Relaxed crystal structures

Zr3CoZn (Cmcm), relaxed in r2SCAN:
{"group": "Cmcm", "cell": {"a": 4.111, "b": 9.661, "c": 9.365}, "sites": [["Zr", "4c", 0, 0.4166, 0.25], ["Zr", "8f", 0, 0.3091, 0.5889], ["Co", "4c", 0, 0.1345, 0.25], ["Zn", "4a", 0, 0, 0]]}

Zr3CoZn (I4mm), relaxed in r2SCAN:
{"group": "I4mm", "cell": {"a": 3.242, "c": 17.82}, "sites": [["Zr", "2a", 0, 0, 0], ["Zr", "2a", 0, 0, 0.1805], ["Zr", "2a", 0, 0, 0.8014], ["Co", "2a", 0, 0, 0.5884], ["Zn", "2a", 0, 0, 0.4026]]}

Zr3CoZn (Pnn2), relaxed in r2SCAN:
{"group": "Pnn2", "cell": {"a": 7.159, "b": 7.863, "c": 6.61}, "sites": [["Zr", "2a", 0, 0, 0], ["Zr", "2a", 0, 0, 0.4533], ["Zr", "4c", 0.1508, 0.3508, 0.2114], ["Zr", "4c", 0.195, 0.2793, 0.7183], ["Co", "4c", 0.1521, 0.6037, 0.9205], ["Zn", "4c", 0.1282, 0.6071, 0.5306]]}

Zr3CoZn (Cmmm), relaxed in r2SCAN:
{"group": "Cmmm", "cell": {"a": 10.546, "b": 10.683, "c": 3.316}, "sites": [["Zr", "4e", 0.25, 0.25, 0], ["Zr", "4j", 0, 0.1563, 0.5], ["Zr", "4h", 0.3001, 0, 0.5], ["Co", "4g", 0.1194, 0, 0], ["Zn", "4i", 0, 0.3795, 0]]}

Zr3CoZn (P4/mmm), relaxed in r2SCAN:
{"group": "P4/mmm", "cell": {"a": 3.24, "c": 17.839}, "sites": [["Zr", "1a", 0, 0, 0], ["Co", "2h", 0.5, 0.5, 0.0906], ["Zr", "2g", 0, 0, 0.1788], ["Zn", "2h", 0.5, 0.5, 0.2761], ["Zr", "2g", 0, 0, 0.3762], ["Zr", "1d", 0.5, 0.5, 0.5]]}

Zr3CoZn (Cmcm), relaxed in r2SCAN:
{"group": "Cmcm", "cell": {"a": 4.602, "b": 17.687, "c": 4.609}, "sites": [["Zr", "4c", 0, 0.7497, 0.25], ["Zr", "4c", 0, 0.9394, 0.25], ["Zr", "4c", 0, 0.5602, 0.25], ["Co", "4c", 0, 0.3405, 0.25], ["Zn", "4c", 0, 0.1568, 0.25]]}

Zr3CoZn (P4/mmm), relaxed in r2SCAN:
{"group": "P4/mmm", "cell": {"a": 3.242, "c": 143.301}, "sites": [["Zr", "1a", 0, 0, 0], ["Co", "2h", 0.5, 0.5, 0.0111], ["Zr", "2g", 0, 0, 0.0222], ["Co", "2h", 0.5, 0.5, 0.0334], ["Zr", "2g", 0, 0, 0.0445], ["Co", "2h", 0.5, 0.5, 0.0556], ["Zr", "2g", 0, 0, 0.0667], ["Co", "2h", 0.5, 0.5, 0.0778], ["Zr", "2g", 0, 0, 0.0889], ["Co", "2h", 0.5, 0.5, 0.1], ["Zr", "2g", 0, 0, 0.1111], ["Co", "2h", 0.5, 0.5, 0.1222], ["Zr", "2g", 0, 0, 0.1334], ["Co", "2h", 0.5, 0.5, 0.1444], ["Zr", "2g", 0, 0, 0.1556], ["Co", "2h", 0.5, 0.5, 0.1668], ["Zr", "2g", 0, 0, 0.1778], ["Zn", "2h", 0.5, 0.5, 0.1899], ["Zr", "2g", 0, 0, 0.2024], ["Zr", "2h", 0.5, 0.5, 0.2175], ["Zn", "2g", 0, 0, 0.2301], ["Zr", "2h", 0.5, 0.5, 0.2427], ["Zr", "2g", 0, 0, 0.2579], ["Zn", "2h", 0.5, 0.5, 0.2705], ["Zr", "2g", 0, 0, 0.283], ["Zr", "2h", 0.5, 0.5, 0.2982], ["Zn", "2g", 0, 0, 0.3108], ["Zr", "2h", 0.5, 0.5, 0.3234], ["Zr", "2g", 0, 0, 0.3385], ["Zn", "2h", 0.5, 0.5, 0.3511], ["Zr", "2g", 0, 0, 0.3637], ["Zr", "2h", 0.5, 0.5, 0.3789], ["Zn", "2g", 0, 0, 0.3914], ["Zr", "2h", 0.5, 0.5, 0.404], ["Zr", "2g", 0, 0, 0.4192], ["Zn", "2h", 0.5, 0.5, 0.4318], ["Zr", "2g", 0, 0, 0.4444], ["Zr", "2h", 0.5, 0.5, 0.4595], ["Zn", "2g", 0, 0, 0.4721], ["Zr", "2h", 0.5, 0.5, 0.4846], ["Zr", "1b", 0, 0, 0.5]]}

Zr3CoZn (Pmc21), relaxed in r2SCAN:
{"group": "Pmc2_1", "cell": {"a": 3.266, "b": 7.432, "c": 7.766}, "sites": [["Zr", "2a", 0, 0.0509, 0], ["Zr", "2a", 0, 0.3785, 0.3457], ["Zr", "2b", 0.5, 0.2557, 0.6822], ["Co", "2b", 0.5, 0.1096, 0.2775], ["Zn", "2b", 0.5, 0.3782, 0.04]]}

Zr3CoZn (P4mm), relaxed in r2SCAN:
{"group": "P4mm", "cell": {"a": 3.241, "c": 35.575}, "sites": [["Zr", "1a", 0, 0, 0], ["Co", "1b", 0.5, 0.5, 0.0452], ["Zr", "1a", 0, 0, 0.0908], ["Zr", "1b", 0.5, 0.5, 0.151], ["Zn", "1a", 0, 0, 0.2015], ["Zr", "1b", 0.5, 0.5, 0.2501], ["Zn", "1a", 0, 0, 0.2992], ["Zr", "1b", 0.5, 0.5, 0.3484], ["Zn", "1a", 0, 0, 0.397], ["Zr", "1b", 0.5, 0.5, 0.4475], ["Zr", "1a", 0, 0, 0.5077], ["Co", "1b", 0.5, 0.5, 0.5535], ["Zr", "1a", 0, 0, 0.5979], ["Co", "1b", 0.5, 0.5, 0.6426], ["Zr", "1a", 0, 0, 0.6873], ["Co", "1b", 0.5, 0.5, 0.7317], ["Zr", "1a", 0, 0, 0.7775], ["Zr", "1b", 0.5, 0.5, 0.838], ["Zn", "1a", 0, 0, 0.8886], ["Zr", "1b", 0.5, 0.5, 0.9396]]}

Zr3CoZn (P4mm), no spin, relaxed in r2SCAN:
{"group": "P4mm", "cell": {"a": 3.237, "c": 35.029}, "sites": [["Zr", "1a", 0, 0, 0], ["Co", "1b", 0.5, 0.5, 0.0441], ["Zr", "1a", 0, 0, 0.0888], ["Zr", "1b", 0.5, 0.5, 0.1492], ["Zn", "1a", 0, 0, 0.2005], ["Zr", "1b", 0.5, 0.5, 0.25], ["Zn", "1a", 0, 0, 0.3], ["Zr", "1b", 0.5, 0.5, 0.3499], ["Zn", "1a", 0, 0, 0.3994], ["Zr", "1b", 0.5, 0.5, 0.4507], ["Zr", "1a", 0, 0, 0.5112], ["Co", "1b", 0.5, 0.5, 0.5578], ["Zr", "1a", 0, 0, 0.5995], ["Co", "1b", 0.5, 0.5, 0.6433], ["Zr", "1a", 0, 0, 0.687], ["Co", "1b", 0.5, 0.5, 0.7289], ["Zr", "1a", 0, 0, 0.7752], ["Zr", "1b", 0.5, 0.5, 0.8361], ["Zn", "1a", 0, 0, 0.8878], ["Zr", "1b", 0.5, 0.5, 0.9394]]}

Zr3CoZn (Cmc21), relaxed in r2SCAN:
{"group": "Cmc2_1", "cell": {"a": 3.264, "b": 36.654, "c": 12.527}, "sites": [["Zr", "4a", 0, 0.0159, 0], ["Zr", "4a", 0, 0.0198, 0.2644], ["Zr", "4a", 0, 0.0662, 0.644], ["Zr", "4a", 0, 0.1001, 0.9074], ["Zr", "4a", 0, 0.1026, 0.3417], ["Zr", "4a", 0, 0.1584, 0.1214], ["Zr", "4a", 0, 0.1708, 0.7346], ["Zr", "4a", 0, 0.1942, 0.3925], ["Zr", "4a", 0, 0.2275, 0.9456], ["Zr", "4a", 0, 0.2671, 0.6896], ["Zr", "4a", 0, 0.3666, 0.0305], ["Zr", "4a", 0, 0.4194, 0.6268], ["Co", "4a", 0, 0.2739, 0.2901], ["Co", "4a", 0, 0.3462, 0.7796], ["Co", "4a", 0, 0.3865, 0.2482], ["Co", "4a", 0, 0.4918, 0.134], ["Zn", "4a", 0, 0.2892, 0.0815], ["Zn", "4a", 0, 0.3361, 0.4213], ["Zn", "4a", 0, 0.4502, 0.9576], ["Zn", "4a", 0, 0.457, 0.3182]]}
